Relaxed surfaces of Al9Ir9Ba2 (P4/nmm)

Miller indices refer to the conventional cell with roughly a = 4.2 Å, c = 38.3 Å. A slab's termination, or an adsorbate's site, needn't be the most stable one. Unless it was free, the lattice is the bulk crystal's, which may come from another functional.

A (001) slab (18 Al, 4 Ba and 18 Ir atoms), relaxed in r2SCAN+rVV10 with the first 31 atoms held:
40
Lattice="4.1892 0 0 0 4.1892 0 0 0 51.1863" pbc="T T F"
Ba 1.047 1.047 13.513
Ba 3.142 3.142 16.415
Ir 1.047 1.047 17.833
Al 3.142 1.047 19.224
Al 1.047 3.142 19.224
Ir 1.047 1.047 20.83
Ir 3.142 3.142 20.784
Al 3.142 1.047 22.282
Al 1.047 3.142 22.282
Ir 1.047 1.047 23.836
Ir 3.142 3.142 23.844
Al 3.142 1.047 25.321
Al 1.047 3.142 25.321
Ir 1.047 1.047 26.843
Ir 3.142 3.142 26.85
Al 3.142 1.047 28.342
Al 1.047 3.142 28.342
Ir 1.047 1.047 29.848
Ir 3.142 3.142 29.853
Al 3.142 1.047 31.36
Al 1.047 3.142 31.36
Ir 1.047 1.047 32.851
Ir 3.142 3.142 32.858
Al 3.142 1.047 34.381
Al 1.047 3.142 34.381
Ir 1.047 1.047 35.858
Ir 3.142 3.142 35.866
Al 3.142 1.047 37.42
Al 1.047 3.142 37.42
Ir 1.047 1.047 38.918
Ir 3.142 3.142 38.872
Ba 3.142 3.142 7.856
Ir 1.047 1.047 9.353
Al 3.142 1.047 10.704
Al 1.047 3.142 10.704
Ir 3.142 3.142 12.093
Al 3.142 1.047 40.484
Al 1.047 3.142 40.484
Ir 3.142 3.142 41.855
Ba 1.047 1.047 43.347

A (101) slab (90 Al, 20 Ba and 90 Ir atoms), relaxed in r2SCAN+rVV10:
200
Lattice="4.1892 0 0 0 38.5169 0 0 0 37.1536" pbc="T T F"
Ir 3.142 7.153 7.976
Al 1.047 8.452 8.102
Al 1.047 11.322 8.311
Ir 3.142 9.863 8.447
Al 1.047 14.181 8.563
Ir 3.142 12.712 8.701
Al 1.047 17.087 8.841
Ba 1.047 36.142 8.796
Ir 3.142 15.606 8.955
Al 1.047 20.051 9.129
Ir 3.142 18.548 9.221
Al 1.047 22.987 9.404
Al 3.142 0.317 9.493
Ba 1.047 5.232 9.465
Ir 3.142 21.499 9.513
Ir 1.047 1.516 9.717
Al 1.047 25.826 9.655
Ir 3.142 24.401 9.811
Ir 3.142 27.267 10.076
Al 1.047 28.616 10.088
Al 3.142 7.973 10.24
Ba 3.142 31.46 10.167
Ir 1.047 9.501 10.475
Al 3.142 11.014 10.582
Ir 1.047 12.478 10.772
Al 3.142 13.951 10.817
Ir 1.047 15.415 11.031
Al 3.142 16.89 11.063
Ir 3.142 36.912 11.054
Ir 1.047 18.355 11.29
Al 3.142 19.834 11.339
Al 1.047 38.29 11.402
Ir 1.047 21.295 11.58
Al 3.142 22.773 11.652
Ba 3.142 2.542 11.872
Ir 1.047 24.23 11.884
Al 3.142 25.698 11.971
Ir 3.142 6.314 12.144
Ir 1.047 27.141 12.16
Al 3.142 28.686 12.169
Ir 1.047 30.1 12.156
Al 1.047 7.681 12.276
Ir 3.142 9.286 12.525
Al 1.047 10.736 12.666
Ir 3.142 12.251 12.839
Ba 1.047 34.995 12.777
Al 1.047 13.723 12.934
Ir 3.142 15.207 13.102
Al 1.047 16.685 13.19
Ir 3.142 18.156 13.366
Al 3.142 37.795 13.419
Al 1.047 19.636 13.467
Ir 1.047 0.653 13.716
Ir 3.142 21.1 13.656
Al 1.047 22.592 13.77
Ir 3.142 24.049 13.957
Al 1.047 25.565 14.082
Ba 1.047 4.773 14.153
Ir 3.142 27.074 14.209
Al 1.047 28.633 14.281
Al 3.142 7.47 14.412
Ba 3.142 31.423 14.418
Ir 1.047 8.992 14.592
Al 3.142 10.492 14.744
Ir 1.047 12.032 14.909
Al 3.142 13.502 15.03
Ir 1.047 15.005 15.184
Ir 3.142 36.063 15.229
Al 3.142 16.479 15.296
Ir 1.047 17.962 15.456
Al 1.047 37.403 15.473
Al 3.142 19.443 15.576
Ir 1.047 20.918 15.742
Al 3.142 22.414 15.875
Ba 3.142 1.684 15.986
Ir 1.047 23.888 16.033
Al 3.142 25.425 16.159
Ir 1.047 26.878 16.287
Ir 3.142 5.87 16.395
Al 3.142 28.468 16.391
Al 1.047 7.249 16.539
Ir 1.047 29.848 16.496
Ir 3.142 8.827 16.689
Al 1.047 10.272 16.822
Ir 3.142 11.812 16.978
Ba 1.047 34.291 17.016
Al 1.047 13.29 17.112
Ir 3.142 14.795 17.259
Al 1.047 16.276 17.39
Ir 3.142 17.759 17.538
Al 3.142 37.078 17.527
Al 1.047 19.249 17.672
Ir 3.142 20.721 17.82
Ir 1.047 38.439 17.769
Al 1.047 22.233 17.961
Ir 3.142 23.702 18.104
Al 1.047 25.252 18.241
Ba 1.047 4.274 18.424
Ir 3.142 26.745 18.379
Al 1.047 28.297 18.505
Al 3.142 7.031 18.648
Ba 3.142 31.054 18.73
Ir 1.047 8.583 18.775
Al 3.142 10.076 18.912
Ir 1.047 11.626 19.05
Al 3.142 13.094 19.193
Ir 1.047 14.607 19.334
Ir 3.142 35.405 19.385
Al 3.142 16.079 19.482
Ir 1.047 17.568 19.616
Al 1.047 36.766 19.627
Al 3.142 19.051 19.763
Ir 1.047 20.533 19.894
Al 3.142 22.038 20.041
Ba 3.142 1.036 20.138
Ir 1.047 23.516 20.176
Al 3.142 25.055 20.332
Ir 1.047 26.5 20.464
Al 3.142 28.078 20.615
Ir 3.142 5.479 20.658
Al 1.047 6.86 20.762
Ir 1.047 29.457 20.759
Ir 3.142 8.449 20.867
Al 1.047 9.902 20.995
Ir 3.142 11.44 21.121
Ba 1.047 33.644 21.168
Al 1.047 12.913 21.278
Ir 3.142 14.409 21.412
Al 1.047 15.885 21.578
Ir 3.142 17.365 21.697
Al 3.142 36.442 21.68
Al 1.047 18.848 21.858
Ir 1.047 37.782 21.925
Ir 3.142 20.322 21.97
Al 1.047 21.826 22.123
Ir 3.142 23.296 22.245
Al 1.047 24.836 22.41
Ir 3.142 26.336 22.562
Ba 1.047 3.904 22.736
Al 1.047 27.858 22.742
Al 3.142 6.694 22.872
Ir 1.047 8.253 22.944
Ba 3.142 30.555 23.001
Al 3.142 9.762 23.072
Ir 1.047 11.278 23.196
Al 3.142 12.736 23.384
Ir 3.142 34.675 23.438
Ir 1.047 14.227 23.498
Al 3.142 15.691 23.687
Al 1.047 36.049 23.735
Ir 1.047 17.172 23.787
Al 3.142 18.643 23.963
Ir 1.047 20.121 24.052
Al 3.142 21.604 24.22
Ir 1.047 23.076 24.315
Ba 3.142 0.333 24.377
Al 3.142 24.591 24.488
Ir 1.047 26.041 24.628
Al 3.142 27.646 24.877
Ir 3.142 5.227 24.998
Al 1.047 6.642 24.984
Ir 3.142 8.187 24.994
Ir 1.047 29.014 25.009
Al 1.047 9.629 25.182
Ir 3.142 11.097 25.269
Ba 1.047 32.785 25.282
Al 1.047 12.555 25.502
Ir 3.142 14.032 25.573
Al 1.047 15.493 25.815
Al 3.142 35.554 25.751
Ir 3.142 16.972 25.863
Al 1.047 18.438 26.09
Ir 3.142 19.912 26.123
Ir 1.047 36.932 26.1
Al 1.047 21.376 26.336
Ir 3.142 22.849 26.382
Al 1.047 24.314 26.572
Ir 3.142 25.826 26.678
Al 1.047 27.354 26.913
Ba 1.047 3.867 26.986
Al 3.142 6.711 27.066
Ir 1.047 8.061 27.077
Ir 1.047 10.927 27.343
Ir 3.142 33.811 27.436
Al 3.142 9.501 27.498
Ir 1.047 13.828 27.641
Ba 3.142 30.096 27.688
Al 1.047 35.011 27.661
Al 3.142 12.34 27.75
Ir 1.047 16.779 27.933
Al 3.142 15.277 28.025
Ir 1.047 19.721 28.198
Al 3.142 18.241 28.312
Ba 3.142 37.702 28.358
Ir 1.047 22.615 28.452
Al 3.142 21.147 28.59
Ir 1.047 25.465 28.707
Al 3.142 24.005 28.842
Al 3.142 26.875 29.052
Ir 1.047 28.175 29.178

A (100) slab (90 Al, 20 Ba and 90 Ir atoms), relaxed in r2SCAN+rVV10:
200
Lattice="4.1892 0 0 0 38.2884 0 0 0 34.6513" pbc="T T F"
Ba 1.047 1.831 7.637
Ir 1.047 7.776 7.637
Al 3.142 9.095 7.632
Al 3.142 12.004 7.588
Al 3.142 14.887 7.606
Al 3.142 17.81 7.661
Al 3.142 20.794 7.721
Ir 1.047 10.553 7.835
Al 3.142 23.748 7.766
Al 3.142 26.601 7.8
Ba 1.047 32.339 7.769
Ir 1.047 13.432 7.86
Ir 1.047 16.341 7.89
Ir 1.047 19.3 7.928
Ir 1.047 22.271 7.991
Al 3.142 29.43 8.013
Ir 1.047 25.188 8.064
Ir 1.047 28.067 8.111
Al 3.142 37.34 8.082
Ir 1.047 36.105 8.199
Ba 3.142 6.115 9.423
Ir 3.142 0.83 9.809
Al 1.047 8.854 9.785
Ir 3.142 10.378 9.888
Al 1.047 11.891 9.864
Ir 3.142 13.367 9.942
Al 1.047 14.838 9.873
Al 1.047 17.788 9.891
Al 1.047 20.749 9.939
Ir 3.142 31.07 9.942
Ir 3.142 16.316 9.973
Ir 3.142 19.269 10.004
Al 1.047 23.706 10.026
Al 1.047 37.714 10.021
Ir 3.142 22.224 10.067
Ir 3.142 25.176 10.143
Al 1.047 26.65 10.121
Al 1.047 29.663 10.071
Ir 3.142 28.101 10.191
Ba 3.142 34.922 10.251
Ba 1.047 2.558 11.763
Ir 1.047 7.343 11.817
Al 3.142 8.723 11.848
Ir 1.047 10.324 11.949
Al 3.142 11.785 11.969
Ir 1.047 13.303 12.022
Al 3.142 14.779 12.001
Al 3.142 17.75 12.028
Ir 1.047 16.269 12.055
Ir 1.047 19.23 12.09
Al 3.142 20.716 12.075
Al 3.142 23.688 12.15
Al 3.142 38.013 12.084
Ir 1.047 22.19 12.151
Ir 1.047 25.156 12.226
Al 3.142 26.678 12.231
Ir 1.047 28.196 12.245
Al 3.142 29.737 12.188
Ba 1.047 32.418 12.194
Ir 1.047 36.617 12.242
Ba 3.142 5.831 13.836
Al 1.047 8.649 13.974
Ir 3.142 10.199 14.026
Ir 3.142 1.236 14.086
Al 1.047 11.703 14.062
Ir 3.142 13.25 14.104
Al 1.047 14.723 14.11
Ir 3.142 16.232 14.147
Al 1.047 17.71 14.144
Ir 3.142 19.2 14.19
Al 1.047 20.685 14.194
Ir 3.142 22.169 14.245
Al 1.047 38.167 14.187
Al 1.047 23.672 14.263
Ir 3.142 25.153 14.307
Al 1.047 26.696 14.315
Ir 3.142 28.152 14.337
Al 1.047 29.731 14.336
Ir 3.142 31.118 14.331
Ba 3.142 35.331 14.373
Ir 1.047 7.206 16.046
Ba 1.047 2.783 16.076
Al 3.142 8.589 16.076
Ir 1.047 10.189 16.122
Al 3.142 11.644 16.148
Ir 1.047 13.189 16.185
Al 3.142 14.673 16.205
Ir 1.047 16.183 16.234
Al 3.142 17.67 16.25
Ir 1.047 19.159 16.282
Al 3.142 20.654 16.299
Ir 1.047 22.132 16.333
Al 3.142 38.254 16.261
Al 3.142 23.651 16.356
Ir 1.047 25.126 16.388
Al 3.142 26.681 16.406
Ir 1.047 28.18 16.437
Ir 1.047 36.875 16.351
Al 3.142 29.737 16.456
Ba 1.047 32.505 16.498
Ba 3.142 5.783 18.153
Al 1.047 8.552 18.195
Ir 3.142 10.108 18.214
Al 1.047 11.607 18.245
Ir 3.142 1.413 18.301
Ir 3.142 13.163 18.264
Al 1.047 14.638 18.295
Ir 3.142 16.156 18.318
Al 1.047 0.034 18.391
Al 1.047 17.634 18.352
Ir 3.142 19.129 18.37
Al 1.047 20.618 18.402
Ir 3.142 22.105 18.417
Al 1.047 23.616 18.447
Ir 3.142 25.099 18.467
Al 1.047 26.645 18.504
Ir 3.142 28.099 18.529
Al 1.047 29.699 18.575
Ir 3.142 31.082 18.605
Ba 3.142 35.505 18.576
Ba 1.047 2.957 20.278
Ir 1.047 7.17 20.321
Al 3.142 8.557 20.315
Ir 1.047 10.137 20.315
Al 3.142 11.592 20.336
Ir 1.047 13.136 20.344
Al 3.142 14.617 20.389
Ir 1.047 16.119 20.406
Al 3.142 0.121 20.465
Al 3.142 17.603 20.458
Ir 1.047 19.088 20.462
Al 3.142 20.579 20.507
Ir 1.047 22.057 20.504
Al 3.142 23.565 20.541
Ir 1.047 25.039 20.547
Al 3.142 26.585 20.59
Ir 1.047 28.09 20.625
Ir 1.047 37.052 20.566
Al 3.142 29.64 20.677
Ba 1.047 32.458 20.815
Ir 3.142 1.672 22.41
Ir 3.142 10.093 22.406
Al 1.047 11.61 22.42
Ir 3.142 13.132 22.426
Ba 3.142 5.87 22.457
Al 1.047 8.552 22.463
Al 1.047 14.601 22.502
Ir 3.142 16.099 22.5
Al 1.047 0.275 22.567
Al 1.047 17.573 22.576
Ir 3.142 19.058 22.561
Al 1.047 20.538 22.623
Ir 3.142 22.019 22.597
Ir 3.142 24.986 22.629
Al 1.047 23.509 22.65
Al 1.047 26.503 22.682
Ir 3.142 27.964 22.702
Al 1.047 29.565 22.803
Ir 3.142 30.946 22.834
Ba 3.142 35.73 22.888
Ba 1.047 3.367 24.401
Ir 1.047 10.187 24.46
Al 3.142 11.638 24.53
Ir 1.047 13.113 24.508
Al 3.142 0.574 24.63
Al 3.142 8.626 24.58
Al 3.142 14.582 24.625
Ir 1.047 16.064 24.585
Ir 1.047 19.02 24.647
Ir 1.047 7.218 24.709
Al 3.142 17.54 24.712
Ir 1.047 21.972 24.678
Ir 1.047 24.921 24.709
Al 3.142 20.5 24.76
Al 3.142 23.45 24.778
Al 3.142 26.397 24.787
Ir 1.047 27.91 24.763
Ir 1.047 37.459 24.842
Al 3.142 29.434 24.866
Ba 1.047 32.173 25.228
Ir 3.142 2.183 26.453
Ir 3.142 10.221 26.54
Al 1.047 0.948 26.57
Al 1.047 8.858 26.638
Ir 3.142 13.1 26.587
Ir 3.142 16.018 26.66
Ir 3.142 18.989 26.723
Ir 3.142 21.947 26.762
Ir 3.142 24.856 26.791
Ir 3.142 27.736 26.817
Ba 3.142 5.949 26.882
Al 1.047 11.687 26.851
Al 1.047 14.541 26.886
Al 1.047 17.494 26.93
Al 1.047 20.478 26.991
Al 1.047 23.401 27.046
Al 1.047 29.194 27.02
Ir 3.142 30.512 27.014
Ba 3.142 36.458 27.015
Al 1.047 26.285 27.063

A (115) slab (72 Al, 16 Ba and 72 Ir atoms), relaxed in r2SCAN+rVV10:
160
Lattice="5.9244 0 0 2.9622 41.0532 0 0 0 26.9148" pbc="T T F"
Al 7.405 23.755 8.077
Al 4.472 7.572 8.182
Ba 2.951 29.501 8.171
Ir 2.964 12.405 8.395
Ir 5.933 12.406 8.396
Al 4.445 16.947 8.484
Al 1.484 16.952 8.477
Ir 5.921 28.532 8.596
Ba 5.917 38.829 8.574
Ir 3.028 21.94 8.792
Ir 5.867 21.934 8.789
Al 1.489 10.466 8.921
Ir 5.97 5.783 9.013
Ir 2.881 5.874 9
Al 4.447 10.494 8.956
Ir 2.956 37.969 9.065
Al 4.52 26.63 9.184
Al 7.32 26.633 9.197
Ir 2.963 15.181 9.269
Ir 5.929 15.182 9.269
Al 4.441 19.954 9.344
Al 1.485 20.057 9.308
Ba 5.919 32.828 9.453
Al 4.313 36.014 9.622
Al 7.527 36.013 9.621
Al 1.524 3.889 9.719
Al 4.367 3.991 9.657
Ba 5.915 0.715 9.755
Ir 2.97 24.742 9.823
Ir 2.963 8.642 9.906
Ir 5.942 8.641 9.902
Ir 5.913 24.719 9.88
Al 1.485 13.273 10.14
Al 4.447 13.277 10.137
Ir 2.957 18.042 10.215
Ir 5.932 18.046 10.214
Ir 2.958 34.087 10.263
Ir 2.974 2.042 10.449
Al 7.416 22.723 10.623
Al 4.432 22.781 10.619
Al 1.465 6.714 10.81
Al 4.45 6.657 10.808
Ir 2.96 27.492 10.938
Ir 2.966 11.337 11.045
Ir 5.931 11.334 11.045
Al 1.484 16.041 11.14
Al 4.446 16.046 11.134
Ir 2.961 20.732 11.415
Ir 5.924 20.733 11.415
Ba 5.918 28.821 11.448
Ir 5.92 36.64 11.359
Ir 5.922 4.681 11.674
Ir 2.96 4.757 11.705
Al 4.447 9.399 11.817
Al 4.43 25.599 11.839
Al 7.408 25.578 11.794
Al 1.487 9.416 11.857
Ba 2.96 38.062 11.957
Ir 2.967 14.116 12.075
Ir 5.927 14.115 12.075
Al 1.482 18.82 12.207
Al 4.444 18.817 12.207
Ba 2.96 31.479 12.214
Al 4.436 34.746 12.161
Al 7.407 34.748 12.161
Al 1.489 2.685 12.381
Al 4.445 2.696 12.374
Ir 5.926 23.541 12.551
Ir 2.961 23.589 12.573
Ba 5.928 40.555 12.614
Ir 2.963 7.512 12.762
Ir 5.923 7.516 12.76
Ir 5.923 32.848 12.812
Al 1.485 12.185 12.927
Al 4.447 12.182 12.924
Ir 2.968 16.897 13.084
Ir 5.925 16.894 13.083
Ir 5.927 0.845 13.182
Al 4.45 21.611 13.316
Al 7.396 21.608 13.328
Al 4.45 5.55 13.599
Al 1.471 5.552 13.588
Ir 5.926 26.315 13.732
Ir 2.968 10.263 13.831
Ir 5.925 10.266 13.832
Al 1.485 14.976 13.988
Al 4.447 14.978 13.991
Ir 2.96 35.366 14.102
Ir 2.963 19.648 14.153
Ir 5.923 19.644 14.155
Ir 2.961 3.571 14.342
Ba 2.964 27.658 14.301
Ir 5.926 3.619 14.364
Al 4.444 24.464 14.541
Al 7.414 24.475 14.534
Al 1.482 8.34 14.709
Al 4.445 8.343 14.708
Ba 5.922 36.735 14.699
Ir 2.966 13.044 14.84
Ir 5.927 13.045 14.84
Al 4.446 33.467 14.753
Al 7.399 33.467 14.753
Ba 5.923 30.152 14.956
Al 1.484 1.582 15.12
Al 4.431 1.561 15.076
Al 1.487 17.744 15.058
Al 4.447 17.761 15.098
Ir 2.96 22.403 15.21
Ir 5.922 22.48 15.241
Ir 2.962 6.428 15.501
Ir 5.924 6.427 15.5
Ba 2.956 39.393 15.465
Ir 2.96 31.574 15.555
Al 1.484 11.119 15.775
Al 4.446 11.114 15.781
Ir 2.966 15.824 15.87
Ir 5.931 15.826 15.87
Ir 5.922 40.721 15.977
Al 7.39 20.447 16.106
Al 4.45 20.503 16.108
Al 1.492 4.438 16.292
Al 4.432 4.378 16.296
Ir 2.973 25.118 16.466
Ir 2.958 9.118 16.701
Ir 5.932 9.114 16.702
Ir 5.922 34.127 16.651
Al 1.485 13.887 16.775
Al 4.447 13.883 16.778
Ir 5.913 2.441 17.035
Ir 2.963 18.519 17.009
Ir 5.942 18.52 17.014
Ir 2.97 2.418 17.092
Al 7.449 23.271 17.196
Ba 5.915 26.446 17.159
Al 4.367 23.169 17.258
Al 4.566 32.201 17.293
Al 7.277 32.2 17.292
Ba 2.956 35.386 17.461
Al 1.486 7.103 17.607
Al 4.441 7.205 17.571
Ir 2.963 11.979 17.646
Ir 5.93 11.978 17.646
Al 1.395 0.527 17.718
Al 4.52 0.53 17.731
Ir 5.921 30.244 17.847
Ir 2.881 21.287 17.915
Ir 5.97 21.378 17.902
Al 1.489 16.693 17.994
Al 4.447 16.667 17.959
Ir 3.028 5.22 18.123
Ir 5.867 5.226 18.126
Ba 2.957 29.385 18.341
Ir 2.959 39.68 18.318
Al 1.484 10.208 18.438
Al 4.445 10.213 18.432
Ir 2.965 14.755 18.52
Ir 5.932 14.754 18.52
Al 4.472 19.588 18.734
Ba 5.913 38.712 18.743
Al 1.481 3.405 18.838

A (201) slab (90 Al, 20 Ba and 90 Ir atoms), relaxed in r2SCAN+rVV10 with the first 74 atoms held:
200
Lattice="4.1892 0 0 0 76.6912 0 0 0 26.0988" pbc="T T F"
Al 3.142 17.323 11.108
Al 1.047 55.668 11.108
Ir 1.047 18.832 11.191
Ir 3.142 57.173 11.19
Al 3.142 20.336 11.273
Al 1.047 58.682 11.273
Ir 1.047 21.833 11.355
Al 3.142 23.353 11.438
Ir 3.142 60.171 11.354
Al 1.047 61.699 11.438
Ir 1.047 24.836 11.519
Ir 3.142 63.173 11.519
Al 3.142 26.387 11.604
Al 1.047 64.733 11.604
Ir 1.047 27.837 11.683
Ir 3.142 66.229 11.686
Al 3.142 29.44 11.771
Ir 1.047 30.829 11.847
Al 1.047 67.786 11.771
Ba 3.142 70.591 11.924
Ba 1.047 35.143 12.083
Al 3.142 37.945 12.236
Ir 3.142 74.913 12.161
Al 1.047 76.291 12.236
Ir 1.047 39.323 12.312
Ba 3.142 2.402 12.39
Ba 1.047 43.645 12.548
Ir 3.142 6.715 12.626
Al 1.047 8.104 12.701
Al 3.142 46.45 12.701
Ir 3.142 9.707 12.789
Ir 1.047 48.007 12.787
Al 1.047 11.157 12.869
Al 3.142 49.503 12.869
Ir 3.142 12.709 12.953
Al 1.047 14.192 13.035
Ir 1.047 51.063 12.954
Al 3.142 52.537 13.035
Ir 3.142 15.712 13.118
Ir 1.047 54.065 13.118
Al 1.047 17.208 13.2
Al 3.142 55.554 13.2
Ir 3.142 18.713 13.282
Ir 1.047 57.063 13.282
Al 1.047 20.222 13.364
Ir 3.142 21.711 13.446
Al 3.142 58.568 13.364
Ir 1.047 60.064 13.446
Al 1.047 23.239 13.529
Al 3.142 61.584 13.529
Ir 3.142 24.713 13.61
Ir 1.047 63.067 13.611
Al 1.047 26.273 13.695
Al 3.142 64.618 13.695
Ir 3.142 27.768 13.777
Ir 1.047 66.069 13.775
Al 1.047 29.326 13.862
Al 3.142 67.672 13.862
Ir 1.047 69.06 13.938
Ba 3.142 32.131 14.016
Ba 1.047 73.374 14.174
Ir 3.142 36.453 14.252
Al 1.047 37.831 14.328
Al 3.142 76.176 14.328
Ir 1.047 0.863 14.403
Ba 3.142 40.633 14.481
Ba 1.047 5.185 14.64
Ir 3.142 44.947 14.717
Al 3.142 7.99 14.793
Al 1.047 46.335 14.793
Ir 1.047 9.547 14.878
Ir 3.142 47.938 14.881
Al 3.142 11.043 14.96
Al 1.047 49.389 14.96
Ba 1.047 35.886 7.758
Ba 3.142 2.395 8.052
Ir 3.142 75.34 8.082
Ba 1.047 44.228 8.171
Al 3.142 38.542 8.284
Ir 1.047 39.751 8.333
Al 1.047 76.462 8.308
Ir 3.142 7.279 8.483
Al 1.047 8.616 8.476
Al 1.047 11.566 8.536
Al 3.142 47.069 8.525
Al 3.142 49.93 8.519
Ir 3.142 10.098 8.716
Al 1.047 14.501 8.679
Ir 1.047 48.432 8.699
Al 3.142 52.833 8.687
Ir 3.142 13.016 8.845
Al 1.047 17.455 8.863
Ir 1.047 51.355 8.852
Al 3.142 55.811 8.869
Ir 3.142 15.964 9.012
Al 1.047 20.474 9.03
Ir 1.047 54.31 9.013
Al 3.142 58.828 9.021
Ir 3.142 18.951 9.18
Al 1.047 23.465 9.172
Ir 1.047 57.305 9.179
Al 3.142 61.797 9.171
Ir 3.142 21.958 9.342
Al 1.047 26.398 9.337
Ir 1.047 60.304 9.342
Al 3.142 64.769 9.361
Ir 3.142 24.927 9.506
Ir 1.047 63.274 9.504
Ba 1.047 73.463 9.628
Ir 3.142 27.911 9.671
Al 1.047 29.295 9.675
Ba 3.142 32.096 9.714
Ir 1.047 66.244 9.679
Al 3.142 67.813 9.667
Ir 1.047 69.138 9.825
Ir 3.142 36.746 9.987
Al 1.047 38.169 10.165
Al 3.142 76.424 10.216
Ir 1.047 1.22 10.256
Ba 1.047 5.608 10.264
Ba 3.142 41.066 10.324
Ir 3.142 45.281 10.364
Al 3.142 8.335 10.626
Al 1.047 46.69 10.562
Ir 1.047 9.842 10.752
Al 3.142 11.382 10.78
Ir 3.142 48.232 10.763
Al 1.047 49.72 10.788
Ir 1.047 12.865 10.901
Al 3.142 14.354 10.919
Ir 3.142 51.201 10.904
Al 1.047 52.696 10.922
Ir 1.047 15.845 11.064
Ir 3.142 54.185 11.061
Ir 1.047 12.595 15.005
Ir 3.142 50.93 15.001
Al 3.142 14.084 15.156
Ir 1.047 15.597 15.171
Al 1.047 52.428 15.155
Ir 3.142 53.936 15.173
Al 3.142 17.078 15.333
Ir 1.047 18.588 15.343
Al 1.047 55.425 15.336
Ir 3.142 56.931 15.343
Al 3.142 20.074 15.501
Ir 1.047 21.578 15.503
Al 1.047 58.423 15.499
Ir 3.142 59.919 15.502
Al 3.142 23.062 15.646
Al 1.047 61.407 15.649
Ir 1.047 24.565 15.659
Ir 3.142 62.901 15.659
Al 3.142 26.04 15.778
Ir 1.047 27.523 15.805
Al 1.047 64.384 15.774
Ir 3.142 65.928 15.811
Al 1.047 67.444 15.938
Al 3.142 29.046 16
Ir 1.047 30.443 16.214
Ir 3.142 74.693 16.216
Al 1.047 75.902 16.245
Al 3.142 37.913 16.266
Ir 1.047 39.134 16.348
Ba 1.047 35.157 16.393
Ba 3.142 70.192 16.496
Ba 3.142 1.912 16.7
Ir 3.142 6.651 16.746
Al 1.047 7.97 16.898
Ir 3.142 9.533 16.885
Ba 1.047 43.62 16.864
Al 3.142 46.45 16.878
Ir 1.047 47.855 16.891
Ir 3.142 12.494 17.054
Ir 1.047 50.838 17.051
Al 1.047 11.01 17.193
Ir 3.142 15.46 17.231
Al 3.142 49.371 17.207
Ir 1.047 53.804 17.232
Al 1.047 13.968 17.384
Ir 3.142 18.449 17.401
Al 3.142 52.301 17.38
Ir 1.047 56.805 17.401
Al 1.047 16.93 17.544
Al 3.142 55.284 17.536
Ir 3.142 21.449 17.563
Ir 1.047 59.8 17.563
Al 1.047 19.944 17.698
Ir 3.142 24.398 17.713
Al 3.142 58.303 17.703
Ir 1.047 62.747 17.716
Ir 1.047 65.634 17.844
Al 1.047 22.924 17.878
Ir 3.142 27.305 17.873
Al 3.142 61.265 17.883
Al 3.142 64.176 18.04
Al 1.047 25.811 18.059
Al 1.047 28.639 18.061
Al 3.142 67.067 18.129
Ir 1.047 68.379 18.138
Ba 3.142 31.357 18.42
